Relaxed point defects in InAl3N4 (Pm)

Each is one defect in a periodic cell, named by the atoms that it adds and removes. Nearby atoms may have rearranged, and its site needn't be the most stable one. Unless it was free, the lattice is the bulk crystal's, which may come from another functional.

One N vacancy (Al24In8N31, charge +3), loosely relaxed in r2SCAN:
63
Lattice="5.5639 -6.3925 5.1891 5.5639 6.3925 5.1891 -5.6183 -6.3925 5.1892" pbc="T T T"
N 1.83 -1.616 1.881
N 1.83 1.62 1.881
Al 0.927 0.002 2.012
N -2.068 -4.798 4.448
N 3.492 -4.755 4.456
N 1.013 -3.238 4.488
N 3.462 -1.565 4.457
N 3.463 1.567 4.457
Al -3.751 -4.751 5.123
In -0.962 -6.391 5.204
Al 1.802 -4.844 5.172
In -0.978 -3.217 5.219
In 4.666 -3.192 5.177
In 4.639 0.001 5.197
In 4.665 3.195 5.177
Al 1.975 -1.968 5.344
Al 1.975 1.969 5.344
N 1.806 -7.984 7.096
N 1.805 -4.797 7.096
N 1.792 -1.606 7.139
N 7.399 -1.596 7.094
N 1.792 1.609 7.14
N 7.399 1.599 7.095
N 4.635 -6.39 7.331
N 4.618 -3.19 7.326
N 4.622 0.002 7.335
N 4.618 3.195 7.326
N -0.988 -6.391 7.359
N -0.985 -3.212 7.365
Al 0.89 -9.538 7.796
Al -1.978 -7.973 7.789
Al 3.635 -8.002 7.773
Al 0.906 -6.391 7.778
Al -1.978 -4.809 7.789
Al 3.635 -4.779 7.773
Al 0.89 -3.243 7.797
Al 6.498 -3.181 7.76
Al 3.677 -1.589 7.81
Al 0.924 0.001 7.812
Al 6.508 0.002 7.766
Al 3.677 1.593 7.81
Al 6.497 3.185 7.761
N 3.505 -7.997 9.635
N 3.503 -4.785 9.634
N 3.496 -1.592 9.637
N 9.056 -1.635 9.644
N 1.028 -9.561 9.676
N 1.016 -6.391 9.682
N 1.027 -3.221 9.677
N 6.578 -3.153 9.677
N 6.594 0.001 9.67
N 1.005 0.001 9.755
Al 1.813 -1.639 10.313
In 10.121 0.001 10.295
Al 1.784 -7.974 10.363
Al 1.784 -4.808 10.364
In 4.586 -3.173 10.407
Al 7.366 -1.546 10.362
In 4.438 -6.391 10.461
N 4.609 -6.391 12.565
N 4.579 -3.177 12.553
Al 3.579 -8.028 12.986
Al 3.579 -4.754 12.988

One N vacancy (Al24In8N31, charge -3), loosely relaxed in r2SCAN:
63
Lattice="5.5639 -6.3925 5.1891 5.5639 6.3925 5.1891 -5.6183 -6.3925 5.1892" pbc="T T T"
N 1.84 -1.645 1.827
N 1.838 1.643 1.834
Al 0.995 -0.008 2.624
N 1.067 -3.347 4.431
N 3.529 -4.793 4.496
N -2.005 -4.726 4.498
N 3.391 -1.583 4.459
N 3.382 1.58 4.458
Al -3.731 -4.761 5.126
Al 1.626 -1.665 5.123
In -0.956 -6.388 5.19
Al 1.831 -4.833 5.17
In 4.598 -3.149 5.18
In -0.923 -3.003 5.194
In 4.518 0 5.213
Al 1.633 1.672 5.152
In 4.605 3.147 5.171
N 1.773 -7.966 7.091
N 1.778 -4.815 7.093
N 1.849 -1.635 7.143
N 7.387 -1.582 7.089
N 7.388 1.582 7.084
N 1.854 1.653 7.152
N 4.636 -6.393 7.275
N 4.62 -3.212 7.339
N 4.622 3.217 7.335
N -1.004 -6.392 7.354
N -0.99 -3.208 7.393
N 4.607 0.004 7.381
Al 0.903 0.005 7.711
Al 0.911 -9.572 7.79
Al -2.013 -7.989 7.789
Al 3.63 -7.952 7.789
Al 0.882 -6.391 7.793
Al -2.015 -4.795 7.789
Al 3.633 -4.831 7.792
Al 0.912 -3.204 7.783
Al 6.508 -3.186 7.755
Al 3.646 -1.628 7.828
Al 6.51 0.001 7.772
Al 3.649 1.639 7.836
Al 6.509 3.184 7.75
N 3.418 -7.893 9.595
N 3.436 -4.89 9.601
N 6.622 -3.052 9.628
N 1.112 0.002 9.647
N 1.001 -9.569 9.686
N 0.912 -6.389 9.694
N 1.012 -3.212 9.677
N 3.558 -1.656 9.68
N 9.091 -1.602 9.686
N 6.615 0.001 9.677
Al 1.785 -7.95 10.343
In 5.064 -6.396 10.342
Al 1.795 -4.833 10.339
Al 1.835 -1.627 10.31
In 10.277 -0.001 10.308
In 4.634 -3.372 10.385
Al 7.392 -1.56 10.358
N 4.574 -3.182 12.577
N 4.551 -6.391 12.701
Al 3.606 -7.97 13.006
Al 3.603 -4.813 13.007

One N vacancy (Al24In8N31, charge +1), loosely relaxed in r2SCAN:
63
Lattice="5.5639 -6.3925 5.1891 5.5639 6.3925 5.1891 -5.6183 -6.3925 5.1892" pbc="T T T"
N 1.81 -1.6 1.909
N 1.81 1.603 1.909
Al 0.902 0.002 2.319
N 3.506 -4.777 4.439
N -2.083 -4.794 4.462
N 1.015 -3.229 4.494
N 3.446 -1.566 4.463
N 3.447 1.568 4.463
Al -3.777 -4.776 5.144
In -0.961 -6.392 5.196
Al 1.819 -4.815 5.171
In -0.988 -3.191 5.207
In 4.632 -3.181 5.171
In 4.631 0.001 5.2
In 4.632 3.184 5.172
Al 1.828 -1.749 5.254
Al 1.829 1.753 5.254
N 1.803 -7.983 7.104
N 1.803 -4.797 7.105
N 1.792 -1.607 7.131
N 7.391 -1.593 7.098
N 1.792 1.612 7.131
N 7.391 1.596 7.099
N 4.602 -6.391 7.311
N 4.607 -3.19 7.332
N 4.61 0.002 7.349
N 4.608 3.194 7.334
N -0.992 -6.391 7.355
N -0.986 -3.211 7.364
Al 0.899 -9.557 7.793
Al -1.981 -7.979 7.799
Al 3.626 -7.993 7.803
Al 0.904 -6.391 7.78
Al -1.98 -4.802 7.799
Al 3.626 -4.788 7.803
Al 0.899 -3.224 7.794
Al 6.49 -3.172 7.767
Al 3.639 -1.596 7.807
Al 0.893 0.002 7.781
Al 6.507 0.001 7.775
Al 3.639 1.599 7.806
Al 6.491 3.175 7.769
N 9.07 -1.614 9.627
N 1.029 -9.56 9.692
N 3.542 -7.932 9.661
N 1.007 -6.392 9.682
N 3.542 -4.851 9.661
N 1.029 -3.223 9.693
N 6.579 -3.161 9.681
N 3.481 -1.597 9.652
N 1.009 0.002 9.699
N 6.602 0.001 9.684
In 4.899 -6.391 10.263
Al 1.787 -1.613 10.333
In 10.163 0.001 10.326
Al 1.832 -7.954 10.36
Al 1.831 -4.829 10.361
In 4.576 -3.199 10.396
Al 7.383 -1.575 10.36
N 4.6 -6.39 12.494
N 4.577 -3.177 12.552
Al 3.604 -7.978 12.953
Al 3.604 -4.803 12.954

One N vacancy (Al24In8N31, charge -1), relaxed in r2SCAN:
63
Lattice="5.5639 -6.3925 5.1891 5.5639 6.3925 5.1891 -5.6183 -6.3925 5.1892" pbc="T T T"
N 1.68 -1.661 1.886
N 1.684 1.661 1.886
Al 0.951 0 2.582
N 3.538 -4.781 4.437
N -2.047 -4.888 4.528
N 1.049 -3.2 4.499
N 3.503 -1.61 4.466
N 1.056 0 4.501
N 3.505 1.609 4.465
Al 1.836 -4.808 5.137
In 4.636 -0.001 5.145
In 4.62 -6.392 5.194
Al -3.775 -4.8 5.16
In -0.961 -3.246 5.193
In 4.642 -3.189 5.203
Al 1.814 -1.602 5.19
Al 1.815 1.603 5.189
In 4.644 3.188 5.201
In -0.878 -6.387 5.648
N 1.906 -8.038 7.074
N 1.911 -4.74 7.074
N 1.79 -1.589 7.125
N 7.392 -1.588 7.062
N 1.79 1.593 7.125
N 7.39 1.591 7.062
N 4.622 0.002 7.299
N 4.618 -6.391 7.358
N -1.011 -3.269 7.352
N 4.603 -3.134 7.376
N 4.599 3.138 7.373
Al 1.089 -6.387 7.631
Al 3.678 -8.024 7.8
Al -2.157 -7.924 7.799
Al -2.152 -4.861 7.799
Al 3.681 -4.757 7.802
Al 0.91 -3.218 7.76
Al 6.469 -3.145 7.778
Al 0.892 0.002 7.784
Al 6.502 0.001 7.767
Al 6.464 3.147 7.778
Al 3.634 -1.544 7.853
Al 3.633 1.547 7.852
N 3.508 -8.006 9.65
N 1.022 -6.391 9.57
N 9.104 -1.612 9.628
N 6.668 -0.001 9.62
N 1.026 -9.585 9.657
N 3.509 -4.777 9.652
N 1.029 -3.197 9.657
N 6.616 -3.192 9.689
N 3.52 -1.5 9.719
N 1 0.001 9.682
Al 1.798 -7.99 10.315
Al 1.798 -4.793 10.316
Al 1.79 -1.59 10.35
Al 7.401 -1.583 10.326
In 4.613 -6.392 10.37
In 4.604 -3.144 10.381
N 4.577 -6.391 12.524
N 4.552 -3.12 12.54
Al 6.471 -3.171 12.949
Al 3.594 -8.006 12.967
Al 3.594 -4.777 12.966

One Al vacancy (Al23In8N32, charge -3), loosely relaxed in r2SCAN:
63
Lattice="5.5639 -6.3925 5.1891 5.5639 6.3925 5.1891 -5.6183 -6.3925 5.1892" pbc="T T T"
N -2.042 -4.8 4.429
N 3.522 -4.836 4.458
N 1.046 -3.206 4.492
N 3.518 -1.627 4.461
N 3.518 1.62 4.461
N 1.08 -0.003 4.871
In -0.976 -6.395 5.223
Al -3.741 -4.78 5.171
Al 1.822 -4.802 5.161
In -0.96 -3.198 5.216
In 4.636 -3.231 5.18
Al 1.82 -1.604 5.189
In 4.614 -0.003 5.153
Al 1.821 1.599 5.189
In 4.636 3.224 5.179
In 4.715 -6.395 5.328
N -3.631 -8.257 6.978
N -3.631 -4.532 6.977
N 1.733 -8.018 7.087
N 1.733 -4.772 7.087
N 1.841 -1.652 7.139
N 7.369 -1.556 7.116
N 1.84 1.646 7.138
N 7.368 1.551 7.116
N 4.613 -3.204 7.334
N 4.609 -0.002 7.316
N 4.613 3.199 7.334
N -0.987 -6.395 7.37
N 4.286 -6.395 7.352
N -0.952 -3.159 7.363
Al 0.907 -0.003 7.67
Al -2.011 -8.022 7.784
Al 3.569 -8.004 7.788
Al 0.909 -6.395 7.768
Al -2.011 -4.769 7.784
Al 3.57 -4.787 7.788
Al 0.905 -3.19 7.784
Al 6.53 -3.227 7.755
Al 3.644 -1.61 7.784
Al 6.486 -0.003 7.78
Al 3.644 1.605 7.784
Al 6.531 3.222 7.755
N 3.45 -8.034 9.65
N 3.522 -1.598 9.619
N 9.086 -1.561 9.648
N 1.041 -0.003 9.642
N 1.008 -9.575 9.667
N 1.019 -6.395 9.68
N 3.451 -4.758 9.651
N 1.008 -3.216 9.667
N 6.61 -3.192 9.682
N 6.589 -0.003 9.691
In 4.634 -6.397 10.187
Al 7.386 -1.596 10.35
Al 1.779 -8 10.383
Al 1.779 -4.791 10.383
In 4.604 -3.201 10.405
Al 1.822 -1.618 10.361
N 4.564 -6.394 12.475
N 4.612 -3.237 12.552
Al 3.601 -7.957 12.977
Al 3.601 -4.832 12.977
Al 6.47 -3.208 12.973

One In vacancy (Al24In7N32, charge -3), loosely relaxed in r2SCAN:
63
Lattice="5.5639 -6.3925 5.1891 5.5639 6.3925 5.1891 -5.6183 -6.3925 5.1892" pbc="T T T"
N 1.81 -1.597 1.911
N 1.811 1.59 1.911
Al 0.939 -0.004 2.583
N -2.121 -4.859 4.424
N 3.48 -1.622 4.448
N 3.479 1.613 4.449
N 3.518 -4.775 4.458
N 1.041 -3.201 4.494
N 1.038 -0.004 4.491
Al 1.786 -4.841 5.141
In 4.653 -0.004 5.073
In 4.589 -6.397 5.197
Al -3.741 -4.83 5.151
In -0.97 -3.388 5.175
In 4.626 -3.183 5.197
Al 1.802 -1.61 5.168
Al 1.801 1.603 5.168
In 4.627 3.173 5.197
N 1.815 -8.008 7.102
N 1.815 -4.785 7.102
N 1.778 -1.59 7.092
N 7.392 -1.614 7.096
N 1.778 1.583 7.092
N 7.393 1.607 7.095
N 4.627 -0.002 7.243
N -0.975 -3.202 7.343
N 4.618 -3.19 7.345
N 4.619 3.184 7.345
N 4.6 -6.396 7.363
N -0.963 -6.396 7.506
Al 0.873 -6.396 7.721
Al 3.624 -8.019 7.82
Al -1.939 -7.947 7.764
Al -1.939 -4.845 7.765
Al 3.624 -4.774 7.819
Al 0.913 -3.195 7.774
Al 6.504 -3.202 7.78
Al 3.645 -1.546 7.835
Al 0.899 -0.004 7.783
Al 6.467 -0.004 7.836
Al 3.644 1.539 7.835
Al 6.505 3.195 7.779
N 9.082 -1.626 9.647
N 3.445 -1.541 9.614
N 1.007 -9.588 9.687
N 3.53 -8.039 9.677
N 1.09 -6.396 9.671
N 3.529 -4.755 9.677
N 1.008 -3.204 9.686
N 6.604 -3.199 9.684
N 0.956 -0.004 9.686
N 6.671 -0.004 9.659
Al 1.825 -1.569 10.34
Al 7.35 -1.559 10.331
Al 1.818 -8.005 10.355
In 4.598 -6.397 10.377
Al 1.818 -4.786 10.355
In 4.593 -3.012 10.364
N 4.57 -6.396 12.535
N 4.589 -3.197 12.532
Al 3.593 -8.008 12.98
Al 3.593 -4.784 12.98
Al 6.476 -3.204 12.964

One interstitial Al atom (Al25In8N32, charge +3), loosely relaxed in r2SCAN:
65
Lattice="5.5639 -6.3925 5.1891 5.5639 6.3925 5.1891 -5.6183 -6.3925 5.1892" pbc="T T T"
N 1.846 -1.53 1.971
N 1.848 1.546 1.973
Al 0.686 0.011 2.421
Al 2.773 0.009 3.518
N 3.484 -4.739 4.442
N 3.476 -1.498 4.374
N 1.103 0.009 4.412
N 3.477 1.517 4.374
N -2.086 -4.777 4.497
N 1.043 -3.199 4.49
In -0.955 -3.156 5.127
In -0.967 -6.383 5.187
Al -3.784 -4.796 5.171
Al 1.798 -4.791 5.182
In 4.62 -3.173 5.187
Al 1.782 -1.675 5.236
Al 1.784 1.695 5.236
In 4.621 3.193 5.187
In 4.766 0.009 5.337
N 1.737 -7.987 7.108
N 1.738 -4.776 7.108
N 1.817 -1.578 7.118
N 7.389 -1.59 7.1
N 1.819 1.6 7.118
N 7.389 1.61 7.1
N 4.474 -6.382 7.26
N 4.596 -3.183 7.336
N -0.924 -3.077 7.294
N 4.596 3.204 7.336
N -1.118 -6.382 7.404
N 4.617 0.01 7.415
Al -1.867 -8.194 7.644
Al -1.869 -4.569 7.643
Al 0.928 -9.601 7.794
Al 3.56 -7.988 7.768
Al 0.885 -6.382 7.799
Al 3.559 -4.777 7.768
Al 0.928 -3.164 7.795
Al 6.491 -3.166 7.786
Al 3.624 -1.589 7.833
Al 0.915 0.011 7.794
Al 6.523 0.01 7.815
Al 3.626 1.61 7.833
Al 6.491 3.187 7.786
N 3.486 -7.962 9.618
N 3.486 -4.805 9.619
N 9.047 -1.633 9.631
N 1.005 -9.582 9.708
N 1.032 -6.383 9.687
N 1.005 -3.184 9.708
N 6.607 -3.174 9.679
N 3.477 -1.596 9.686
N 0.997 0.01 9.71
N 6.601 0.01 9.714
In 4.608 -3.217 10.315
In 10.135 0.01 10.284
Al 1.807 -7.986 10.36
In 4.596 -6.383 10.378
Al 1.806 -4.78 10.36
Al 1.779 -1.577 10.362
Al 7.361 -1.582 10.371
N 4.599 -6.382 12.526
N 4.64 -3.294 12.483
Al 3.59 -7.95 12.97
Al 3.59 -4.814 12.97

One interstitial In atom (Al24In9N32, charge +3), loosely relaxed in r2SCAN:
65
Lattice="5.5639 -6.3925 5.1891 5.5639 6.3925 5.1891 -5.6183 -6.3925 5.1892" pbc="T T T"
N 1.651 1.597 1.849
N 1.814 -1.601 1.915
Al 0.975 -3.199 2.633
Al 0.871 -0.027 2.576
N 3.518 -1.613 4.428
N 3.572 1.598 4.417
N -2.114 -4.795 4.51
N 3.504 -4.796 4.468
N 1.052 -3.188 4.541
N 1.06 0.018 4.463
Al -3.838 -4.795 5.12
In -0.967 -3.192 5.145
Al 1.828 -1.566 5.11
In 4.628 -6.377 5.184
Al 1.817 -4.795 5.163
In 4.627 -3.215 5.185
Al 1.827 1.597 5.153
In 4.531 -0.141 5.394
In 4.532 3.336 5.393
N 1.887 -8.121 7.038
N 1.885 -1.47 7.04
N 1.771 -4.795 7.129
N 7.377 -1.595 7.103
N 1.83 1.597 7.083
N 7.413 1.598 7.151
N -0.972 -6.375 7.324
N 4.57 -6.412 7.342
N -0.977 -3.217 7.325
N 4.569 -3.178 7.343
N 4.639 0.016 7.456
N 4.64 3.18 7.455
Al 1.06 -6.626 7.601
Al -2.264 -4.788 7.632
Al 1.061 -2.964 7.611
Al -1.962 -8.005 7.781
Al 3.652 -8.001 7.847
Al 3.644 -4.796 7.817
Al 6.434 -3.171 7.763
Al 3.65 -1.589 7.847
Al 0.918 0.045 7.766
Al 6.539 0.003 7.824
Al 3.609 1.598 7.855
In -0.089 -4.798 8.668
N 6.624 -3.217 9.65
N 9.082 -1.585 9.615
N 1.004 -9.574 9.663
N 3.467 -7.965 9.679
N 0.988 -6.377 9.665
N 3.517 -4.796 9.659
N 0.987 -3.215 9.664
N 3.467 -1.627 9.678
N 1.005 -0.017 9.664
N 6.616 -0.011 9.731
Al 7.392 -1.633 10.297
In 4.596 -0.006 10.333
Al 1.779 -8.009 10.374
In 4.637 -6.392 10.39
In 4.637 -3.2 10.391
Al 1.78 -1.581 10.375
Al 1.915 -4.796 10.477
N 4.604 -6.395 12.534
N 4.603 -3.195 12.535
Al 3.601 -7.976 12.969
Al 3.633 -4.795 13.005
Al 6.482 -3.242 12.955

One interstitial In atom (Al24In9N32, charge +1), loosely relaxed in r2SCAN:
65
Lattice="5.5639 -6.3925 5.1891 5.5639 6.3925 5.1891 -5.6183 -6.3925 5.1892" pbc="T T T"
N 1.536 1.597 1.739
N 1.836 -1.582 1.929
Al 0.863 -0.014 2.581
Al 1.014 -3.184 2.654
N 3.264 1.604 3.988
N 3.569 -4.796 4.489
N 1.15 -3.185 4.55
N 3.589 -1.484 4.492
N 0.991 -0.013 4.481
N -2.119 -4.795 4.579
Al -3.889 -4.796 5.063
In -0.907 -3.161 5.06
Al 1.871 -1.54 5.129
Al 1.791 1.598 5.065
Al 1.881 -4.796 5.18
In 4.632 -3.152 5.192
In 4.501 0.113 5.523
In 4.501 3.083 5.521
N 1.89 -8.097 7.051
N 1.801 -4.795 7.112
N 7.399 -1.617 7.118
N 1.89 -1.494 7.052
N 1.839 1.598 7.069
N 7.432 1.597 7.145
N -0.918 -6.375 7.236
N -0.917 -3.214 7.234
N 4.562 -6.405 7.349
N 4.562 -3.186 7.35
Al -2.305 -4.791 7.353
Al 1.066 -6.567 7.615
Al 1.064 -3.023 7.615
N 4.665 -0.056 7.649
N 4.666 3.25 7.648
Al -1.925 -7.933 7.819
Al 3.638 -4.796 7.822
Al 6.426 -3.185 7.77
Al 0.924 0.022 7.751
Al 6.577 -0.015 7.843
Al 3.642 -7.968 7.885
Al 3.642 -1.624 7.888
Al 3.647 1.597 7.881
In -0.287 -4.797 8.749
N 1 -9.559 9.635
N 1.036 -6.386 9.587
N 1.035 -3.206 9.585
N 1.001 -0.033 9.635
N 3.45 -7.954 9.713
N 3.505 -4.796 9.67
N 6.553 -3.185 9.67
N 9.152 -1.713 9.68
N 3.452 -1.637 9.716
N 6.712 -0.015 9.739
Al 7.434 -1.659 10.318
In 4.656 -0.035 10.251
Al 1.761 -7.993 10.365
In 4.594 -6.39 10.432
Al 1.85 -4.795 10.426
In 4.593 -3.202 10.435
Al 1.761 -1.598 10.365
In 10.196 -0.046 10.38
N 4.595 -6.413 12.572
N 4.594 -3.177 12.574
Al 6.487 -3.219 12.941
Al 3.639 -8.05 13.007
Al 3.643 -4.796 13.024

In in place of one Al atom (Al23In9N32, charge -2), loosely relaxed in r2SCAN:
64
Lattice="5.5639 -6.3925 5.1891 5.5639 6.3925 5.1891 -5.6183 -6.3925 5.1892" pbc="T T T"
N 1.519 1.598 1.808
N 1.828 -1.595 1.923
Al 0.885 -0.011 2.579
N -2.223 -4.794 4.241
N 3.478 -4.794 4.487
N 1.026 -3.184 4.487
N 3.484 -1.634 4.483
N 1.035 -0.005 4.479
N 3.521 1.598 4.562
Al -3.836 -4.793 5.096
In 4.67 -0.038 5.111
Al 1.795 1.599 5.146
In 4.671 3.235 5.109
In 4.61 -6.381 5.235
Al 1.766 -4.793 5.185
In 4.61 -3.208 5.235
Al 1.802 -1.598 5.176
In -0.992 -6.241 5.27
In -0.993 -3.346 5.27
N 1.728 1.599 7.045
N 1.86 -8.044 7.1
N 1.816 -4.794 7.132
N 7.392 -1.599 7.111
N 1.86 -1.542 7.101
N 7.386 1.599 7.121
N 4.637 0.005 7.281
N 4.637 3.193 7.28
N -0.781 -6.744 7.439
N 4.562 -6.428 7.384
N 4.563 -3.159 7.384
N -0.78 -2.845 7.44
In -1.885 -4.793 7.604
Al 3.596 1.599 7.646
Al -1.955 -8.089 7.831
Al 3.643 -8.056 7.814
Al 0.998 -6.46 7.804
Al 3.627 -4.794 7.824
Al 6.449 -3.185 7.767
Al 1 -3.127 7.804
Al 3.643 -1.531 7.815
Al 0.884 0.005 7.763
Al 6.486 0.002 7.78
Al 6.485 3.195 7.78
N 0.965 -9.557 9.665
N 3.517 -8.061 9.671
N 1.097 -6.395 9.717
N 3.52 -4.794 9.672
N 1.098 -3.192 9.717
N 6.599 -3.19 9.667
N 9.048 -1.562 9.671
N 3.517 -1.526 9.672
N 0.965 -0.029 9.665
N 6.591 -0.011 9.676
Al 1.819 -8.017 10.369
In 4.598 -6.433 10.388
Al 1.83 -4.794 10.386
In 4.598 -3.154 10.388
Al 1.819 -1.569 10.369
Al 7.366 -1.597 10.364
N 4.565 -6.323 12.533
N 4.565 -3.265 12.533
Al 3.61 -7.893 13.02
Al 3.578 -4.794 13.009
Al 6.449 -3.199 12.952
